Relaxed surfaces of ZnTe5Sn4 (P3m1)

Miller indices refer to the conventional cell with roughly a = 4.4 Å, c = 18.9 Å. A slab's termination, or an adsorbate's site, needn't be the most stable one. Unless it was free, the lattice is the bulk crystal's, which may come from another functional.

A (01-14) slab (16 Sn, 20 Te and 4 Zn atoms), relaxed in r2SCAN+rVV10 with the first 14 atoms held:
40
Lattice="4.4201 0 0 0 24.2287 0 0 0 25.7616" pbc="T T F"
Te 0 0.93 11.349
Zn 2.21 2.413 11.786
Te 0 20.508 11.848
Sn 2.21 22.572 11.812
Sn 2.21 18.021 12.23
Te 0 15.951 12.272
Sn 2.21 13.471 12.648
Te 0 11.402 12.688
Te 0 6.882 13.081
Sn 2.21 8.911 13.073
Te 2.21 3.349 14.316
Sn 0 0.763 14.778
Zn 0 4.832 14.753
Te 2.21 22.927 14.815
Te 0 1.958 7.129
Sn 2.21 3.851 7.333
Te 2.21 22.711 8.703
Zn 0 24.179 8.837
Sn 0 20.011 8.94
Te 2.21 17.997 9.177
Sn 0 15.422 9.364
Te 2.21 13.395 9.512
Sn 0 10.946 9.706
Te 2.21 8.941 9.902
Sn 0 6.536 10.142
Te 2.21 4.475 10.245
Sn 0 20.403 15.329
Te 2.21 18.37 15.49
Sn 0 11.565 15.749
Sn 0 15.881 15.712
Te 2.21 13.867 15.786
Te 2.21 9.552 16.105
Zn 2.21 7.087 16.684
Te 0 5.815 17.21
Sn 2.21 3.146 17.387
Te 0 1.245 17.757
Sn 2.21 22.874 17.847
Te 0 20.946 18.245
Sn 2.21 18.164 18.491
Te 0 16.214 18.635

A (11-20) slab (20 Sn, 25 Te and 5 Zn atoms), relaxed in r2SCAN+rVV10:
50
Lattice="7.6559 0 0 0 18.7771 0 0 0 23.1203" pbc="T T F"
Te 7.467 2.771 6.987
Te 2.65 10.178 7.143
Te 0.147 13.982 7.144
Sn 2.332 4.173 7.243
Te 5.093 6.406 7.161
Sn 7.46 7.972 7.231
Sn 4.993 11.719 7.242
Sn 2.425 15.649 7.323
Te 5.361 17.797 7.288
Zn 7.411 0.428 7.965
Sn 6.224 4.376 9.236
Te 1.289 6.306 9.217
Sn 3.781 8.151 9.203
Sn 1.315 11.922 9.226
Te 3.964 13.88 9.232
Sn 6.505 15.669 9.18
Te 3.731 2.646 9.33
Te 6.467 10.06 9.291
Zn 4.075 18.767 9.339
Te 1.508 17.805 9.378
Te 7.558 2.538 11.56
Sn 2.364 4.081 11.56
Te 5.108 6.405 11.56
Sn 7.529 7.886 11.56
Te 2.644 10.189 11.56
Sn 5.042 11.704 11.56
Te 0.187 13.842 11.56
Sn 2.566 15.378 11.56
Te 5.223 17.859 11.56
Zn 0.076 18.714 11.56
Te 1.508 17.805 13.742
Te 3.731 2.646 13.79
Te 6.467 10.06 13.83
Zn 4.075 18.767 13.781
Sn 6.224 4.376 13.884
Te 1.289 6.306 13.904
Sn 3.781 8.151 13.917
Sn 1.315 11.922 13.894
Te 3.964 13.88 13.888
Sn 6.505 15.669 13.94
Zn 7.411 0.428 15.155
Sn 2.425 15.649 15.797
Te 5.361 17.797 15.832
Sn 2.332 4.173 15.878
Sn 7.46 7.972 15.889
Sn 4.993 11.719 15.878
Te 5.093 6.406 15.959
Te 2.65 10.178 15.978
Te 0.147 13.982 15.976
Te 7.467 2.771 16.133

A (01-14) slab (16 Sn, 20 Te and 4 Zn atoms), relaxed in r2SCAN+rVV10 with the first 14 atoms held:
40
Lattice="4.4201 0 0 0 24.2287 0 0 0 26.1208" pbc="T T F"
Sn 0 6.213 10.943
Te 2.21 4.145 10.983
Sn 0 1.654 11.368
Te 2.21 23.854 11.376
Te 0 20.321 12.611
Zn 2.21 21.804 13.048
Te 0 15.67 13.11
Sn 2.21 17.734 13.073
Te 0 11.112 13.534
Sn 2.21 13.183 13.492
Te 0 6.564 13.95
Sn 2.21 8.632 13.91
Te 0 2.044 14.343
Sn 2.21 4.073 14.335
Te 0 10.938 7.265
Sn 2.21 12.897 7.327
Sn 2.21 8.119 7.672
Te 0 6.192 7.826
Sn 2.21 3.487 8.038
Te 0 1.568 8.147
Te 0 21.208 8.351
Sn 2.21 23.162 8.484
Te 2.21 17.765 9.911
Sn 0 15.394 10.085
Zn 0 19.299 10.052
Sn 0 10.792 10.294
Te 2.21 13.271 10.288
Te 2.21 8.755 10.58
Te 2.21 22.697 15.531
Sn 0 20.143 15.691
Zn 0 24.135 15.95
Te 2.21 18.16 16.115
Sn 0 15.716 16.165
Sn 0 11.148 16.525
Te 2.21 13.709 16.453
Te 2.21 9.156 16.881
Sn 0 6.614 16.978
Te 2.21 4.63 17.348
Zn 2.21 2.089 17.966
Te 0 0.822 18.431

A (01-13) slab (16 Sn, 20 Te and 4 Zn atoms), relaxed in r2SCAN+rVV10 with the first 20 atoms held:
40
Lattice="4.4201 0 0 -2.2101 22.0104 0 0 0 25.4569" pbc="T T F"
Te 2.21 4.247 10.406
Te 2.21 8.779 10.626
Sn 0 6.258 10.671
Te 2.21 13.342 10.826
Sn 0 10.834 10.864
Te 2.21 17.915 11.021
Sn 0 15.399 11.064
Te 0 0.58 11.153
Sn 0 19.965 11.263
Zn 2.21 1.991 11.786
Te 0 6.244 13.671
Sn 2.21 8.256 13.937
Te 0 10.776 13.891
Sn 2.21 12.831 14.13
Te 0 15.339 14.092
Sn 2.21 17.396 14.33
Te 0 19.912 14.286
Te 2.21 2.577 14.418
Sn 2.21 21.962 14.528
Zn 0 3.988 15.051
Te 0 2.005 7.026
Sn 2.209 3.89 7.421
Te 0 6.583 7.547
Sn 2.21 8.514 7.63
Te 0.001 11.186 7.841
Sn 2.211 13.156 7.853
Te 0.001 15.775 8.038
Sn 2.212 17.775 8.049
Te -0.002 20.438 8.277
Zn 2.209 21.908 8.514
Sn 0.006 10.564 16.889
Te 2.22 8.545 17.037
Sn 0.006 15.009 17.076
Zn 2.187 5.999 17.224
Te 2.22 12.999 17.195
Sn 0 19.5 17.265
Sn 2.211 1.987 17.433
Te 2.212 17.508 17.382
Te -0.002 0.045 17.562
Te -0.022 4.673 17.626

A (01-12) slab (24 Sn, 30 Te and 6 Zn atoms), relaxed in r2SCAN+rVV10 with the first 22 atoms held:
60
Lattice="8.8403 0 0 0 20.2779 0 0 0 24.9139" pbc="T T F"
Sn 2.21 8.869 10.685
Sn 6.63 8.869 10.685
Te 0 11.35 11.051
Te 4.42 11.35 11.051
Sn 2.21 13.342 11.617
Sn 6.63 13.342 11.617
Te 0 15.833 11.979
Te 4.42 15.833 11.979
Sn 2.21 17.817 12.548
Sn 6.63 17.817 12.548
Te 2.21 3.887 12.716
Te 6.63 3.887 12.716
Te 0 0.148 12.862
Te 4.42 0.148 12.862
Sn 0 5.83 13.302
Sn 4.42 5.83 13.302
Zn 2.21 1.438 13.714
Zn 6.63 1.438 13.714
Te 2.21 8.324 13.663
Te 6.63 8.324 13.663
Sn 0 10.314 14.229
Sn 4.42 10.314 14.229
Sn 0.008 7.786 7.415
Te 2.214 9.724 7.62
Te 6.622 9.71 7.626
Sn 8.832 11.67 8.08
Sn 4.43 11.845 8.187
Te 2.223 14.217 8.606
Te 6.616 14.226 8.555
Sn 4.429 16.178 8.961
Sn 8.83 16.184 8.97
Te 4.416 2.222 9.086
Te 0 2.256 9.087
Te 2.199 18.73 9.581
Te 6.637 18.738 9.589
Sn 2.231 4.065 9.726
Sn 6.606 4.061 9.725
Zn 0.003 20.142 10.071
Zn 4.413 20.11 10.082
Te 8.835 6.894 10.189
Te 4.423 6.913 10.31
Te 2.208 12.898 14.672
Te 6.627 12.904 14.653
Sn 4.484 14.928 14.925
Sn 8.77 14.927 14.926
Te 2.204 17.344 15.658
Te 6.627 17.347 15.678
Sn 0.014 19.312 15.752
Sn 4.396 19.309 15.754
Zn 8.809 3.033 16.223
Zn 4.449 3.089 16.247
Te 0.095 5.569 16.284
Te 2.22 1.701 16.358
Te 6.619 1.652 16.37
Te 4.355 5.616 16.466
Sn 6.638 7.418 16.579
Sn 2.228 8.002 16.706
Te 0.005 10.07 17.202
Te 4.438 10.052 17.176
Sn 2.212 11.895 17.532
